Relaxed structures: P42/mnm CrO2(110) on Fm-3m LaBi(100)

5 cells of CrO2(110) on 4 of LaBi(100), with [1-11] along [001]; the film is strained by +1.8% and −4.8% in the plane and +1.7% along its normal. The learned potential PET-MAD placed the film on the substrate, for up to three pairs of terminations. DFT then relaxed up to 6 Å on each side of the interface, with the rest of the substrate held and the rest of the film rigid, and the same atoms of each slab alone.

The interface (16 Bi, 40 Cr, 16 La and 80 O atoms), relaxed in r2SCAN+rVV10:
152
Lattice="4.6882 4.6882 0 -9.3764 9.3764 0 0 0 38.4" pbc="T T F"
Bi -0.005 0.016 7.316
Bi -4.693 4.704 7.316
Bi -0.005 4.704 7.316
Bi -4.693 9.392 7.316
La -2.348 2.364 7.45
La 2.34 2.364 7.45
La -7.036 7.052 7.45
La -2.348 7.052 7.45
La -0.002 0.012 10.604
La -4.69 4.701 10.604
La -0.002 4.701 10.604
La -4.69 9.389 10.604
Bi -2.351 2.354 10.661
Bi 2.337 2.354 10.661
Bi -7.039 7.042 10.661
Bi -2.351 7.042 10.661
La -2.375 7.046 13.828
Bi -4.69 14.044 13.855
La 2.334 2.337 13.973
La -2.257 2.367 13.986
Bi 0.028 4.797 14.042
La -6.979 7.066 13.964
Bi -0.019 9.34 14.023
Bi -4.624 9.444 13.964
Bi -3.571 5.804 16.785
Bi 2.024 2.221 17.184
Bi 2.136 6.724 17.34
Bi -6.432 6.926 17.321
La -4.625 13.57 17.252
La -0.321 4.524 17.548
La -1.228 8.206 17.621
La -4.693 9.744 17.563
O -1.925 6.085 18.672
O -4.054 11.689 18.788
O -1.276 3.009 18.924
O -3.042 8.754 18.866
O -0.257 0.357 19.14
O 0.15 5.028 19.88
O -0.811 8.052 19.941
O -5.238 9.587 19.916
O -4.279 6.666 20.048
O -3.334 4.012 20.242
O 1.01 2.319 20.303
Cr -2.566 7.338 20.269
O -7.415 8.841 20.261
O -1.79 10.689 20.326
O -6.185 12.418 20.307
Cr -0.687 1.705 20.413
Cr -1.615 4.531 20.397
O 2.282 5.814 20.399
Cr 0.76 6.888 20.397
Cr -5.875 7.782 20.371
Cr -3.505 10.148 20.408
Cr -6.826 10.634 20.399
Cr -4.444 12.97 20.384
Cr 1.688 4.049 20.533
Cr -4.874 5.04 20.564
O -1.991 5.98 21.485
O -3.095 8.706 21.501
O -4.01 11.515 21.54
O -0.196 0.305 21.594
O -1.136 3.187 21.556
O 0.676 6.876 22.227
O -5.805 7.836 22.215
O -6.754 10.611 22.229
O 1.627 4.062 22.274
O -4.898 5.001 22.268
O -2.718 4.177 23.442
O 2.904 6.052 23.444
O -3.657 6.97 23.449
O -2.397 10.526 23.44
Cr -0.214 0.311 23.497
O 0.419 2.085 23.466
Cr 2.13 2.639 23.521
Cr -1.147 3.141 23.496
O -0.518 4.91 23.482
Cr 1.192 5.488 23.503
Cr -2.078 5.954 23.482
Cr -5.386 6.439 23.525
O -1.458 7.73 23.461
Cr 0.27 8.271 23.521
O -8.02 8.641 23.459
Cr -3.033 8.747 23.483
Cr -6.308 9.22 23.46
O -4.597 9.788 23.48
Cr -3.973 11.56 23.494
O -5.541 12.605 23.469
O 1.663 4.068 24.688
O -4.9 5.005 24.688
O 0.726 6.881 24.688
O -5.838 7.818 24.688
O -6.776 10.631 24.688
O -0.212 0.317 25.355
O -1.15 3.13 25.355
O -2.087 5.943 25.355
O -3.025 8.756 25.355
O -3.963 11.569 25.355
Cr -0.681 1.724 26.606
O 1.022 2.291 26.606
O -3.321 3.969 26.606
Cr 1.663 4.068 26.606
Cr -1.619 4.537 26.606
Cr -4.9 5.005 26.606
O 0.084 5.104 26.606
O 2.305 5.844 26.606
O -4.259 6.782 26.606
Cr 0.726 6.881 26.606
Cr -2.556 7.35 26.606
Cr -5.838 7.818 26.606
O -0.854 7.917 26.606
O -7.417 8.855 26.606
O -5.196 9.595 26.606
Cr -3.494 10.162 26.606
Cr -6.776 10.631 26.606
O -1.791 10.73 26.606
O -6.134 12.408 26.606
Cr -4.431 12.975 26.606
O -0.212 0.317 27.857
O -1.15 3.13 27.857
O -2.087 5.943 27.857
O -3.025 8.756 27.857
O -3.963 11.569 27.857
O 1.663 4.068 28.524
O -4.9 5.005 28.524
O 0.726 6.881 28.524
O -5.838 7.818 28.524
O -6.776 10.631 28.524
Cr -0.212 0.317 29.774
O 0.43 2.094 29.774
Cr 2.132 2.661 29.774
Cr -1.15 3.13 29.774
O -2.729 4.167 29.774
O -0.508 4.907 29.774
Cr 1.195 5.474 29.774
Cr -2.087 5.943 29.774
O 2.897 6.042 29.774
Cr -5.369 6.412 29.774
O -3.666 6.979 29.774
O -1.446 7.72 29.774
Cr 0.257 8.287 29.774
O -8.009 8.657 29.774
Cr -3.025 8.756 29.774
Cr -6.307 9.225 29.774
O -4.604 9.792 29.774
O -2.383 10.533 29.774
Cr -3.963 11.569 29.774
O -5.542 12.605 29.774
O 1.663 4.068 31.025
O -4.9 5.005 31.025
O 0.726 6.881 31.025
O -5.838 7.818 31.025
O -6.776 10.631 31.025

The strained slab of P42/mnm CrO2(110) alone (40 Cr and 80 O atoms), relaxed in r2SCAN+rVV10:
120
Lattice="4.6882 4.6882 0 -9.3764 9.3764 0 0 0 25.6" pbc="T T F"
O 0.054 0.588 6.908
O -0.883 3.404 6.905
O -1.819 6.214 6.908
O -2.758 9.029 6.906
O -3.694 11.841 6.907
Cr -1.308 4.667 7.949
Cr -3.183 10.293 7.95
Cr -0.37 1.855 7.952
O 1.292 2.618 8.041
O -3.097 4.28 8.041
O 0.354 5.43 8.04
O 2.53 6.156 8.042
O -6.21 6.368 8.04
O -4.034 7.093 8.042
Cr -2.246 7.48 7.952
O -0.583 8.244 8.041
O -7.147 9.181 8.04
O -4.972 9.906 8.041
O -5.91 12.719 8.041
Cr -4.121 13.106 7.95
Cr 1.908 4.395 8.303
Cr -4.655 5.332 8.303
Cr 0.971 7.207 8.303
Cr -5.593 8.145 8.303
Cr -6.531 10.958 8.303
O 0.027 0.656 9.342
O -0.911 3.472 9.342
O -1.848 6.282 9.342
O -2.786 9.096 9.342
O -3.723 11.909 9.342
O 1.903 4.415 10.061
O -4.661 5.353 10.061
O 0.965 7.228 10.061
O -5.598 8.166 10.061
O -6.536 10.979 10.061
Cr 0.023 0.674 11.207
O -1.546 1.71 11.239
O 0.657 2.445 11.24
Cr -0.914 3.487 11.207
O -2.484 4.523 11.24
O -0.281 5.258 11.24
Cr -1.852 6.299 11.207
O -3.421 7.336 11.239
O -1.219 8.071 11.24
O -7.782 9.008 11.24
Cr -2.79 9.113 11.207
O -4.359 10.149 11.24
O -2.156 10.884 11.24
Cr -3.727 11.925 11.207
O -5.297 12.962 11.24
Cr 2.371 3.007 11.31
Cr 1.433 5.82 11.31
Cr -5.13 6.757 11.31
Cr 0.496 8.633 11.31
Cr -6.068 9.57 11.31
O 1.901 4.418 12.466
O -4.663 5.356 12.466
O 0.963 7.231 12.466
O -5.6 8.169 12.466
O -6.538 10.982 12.466
O 0.026 0.668 13.134
O -0.912 3.481 13.134
O -1.85 6.293 13.134
O -2.787 9.106 13.134
O -3.725 11.919 13.134
Cr -0.443 2.074 14.384
O 1.259 2.642 14.384
O -3.083 4.319 14.384
Cr 1.901 4.418 14.384
Cr -1.381 4.887 14.384
Cr -4.663 5.356 14.384
O 0.322 5.455 14.384
O 2.542 6.195 14.384
O -6.242 6.392 14.384
O -4.021 7.132 14.384
Cr 0.963 7.231 14.384
Cr -2.318 7.7 14.384
Cr -5.6 8.169 14.384
O -0.616 8.267 14.384
O -7.179 9.205 14.384
O -4.959 9.945 14.384
Cr -3.256 10.513 14.384
Cr -6.538 10.982 14.384
O -5.896 12.758 14.384
Cr -4.194 13.326 14.384
O 0.026 0.668 15.635
O -0.912 3.481 15.635
O -1.85 6.293 15.635
O -2.787 9.106 15.635
O -3.725 11.919 15.635
O 1.901 4.418 16.302
O -4.663 5.356 16.302
O 0.963 7.231 16.302
O -5.6 8.169 16.302
O -6.538 10.982 16.302
Cr 0.026 0.668 17.553
O -1.554 1.704 17.553
O 0.667 2.444 17.553
Cr 2.37 3.012 17.553
Cr -0.912 3.481 17.553
O -2.491 4.517 17.553
O -0.271 5.257 17.553
Cr 1.432 5.825 17.553
Cr -1.85 6.293 17.553
Cr -5.131 6.762 17.553
O -3.429 7.33 17.553
O -1.208 8.07 17.553
Cr 0.494 8.637 17.553
O -7.772 9.008 17.553
Cr -2.787 9.106 17.553
Cr -6.069 9.575 17.553
O -4.367 10.143 17.553
O -2.146 10.883 17.553
Cr -3.725 11.919 17.553
O -5.304 12.956 17.553
O 1.901 4.418 18.804
O -4.663 5.356 18.804
O 0.963 7.231 18.804
O -5.6 8.169 18.804
O -6.538 10.982 18.804
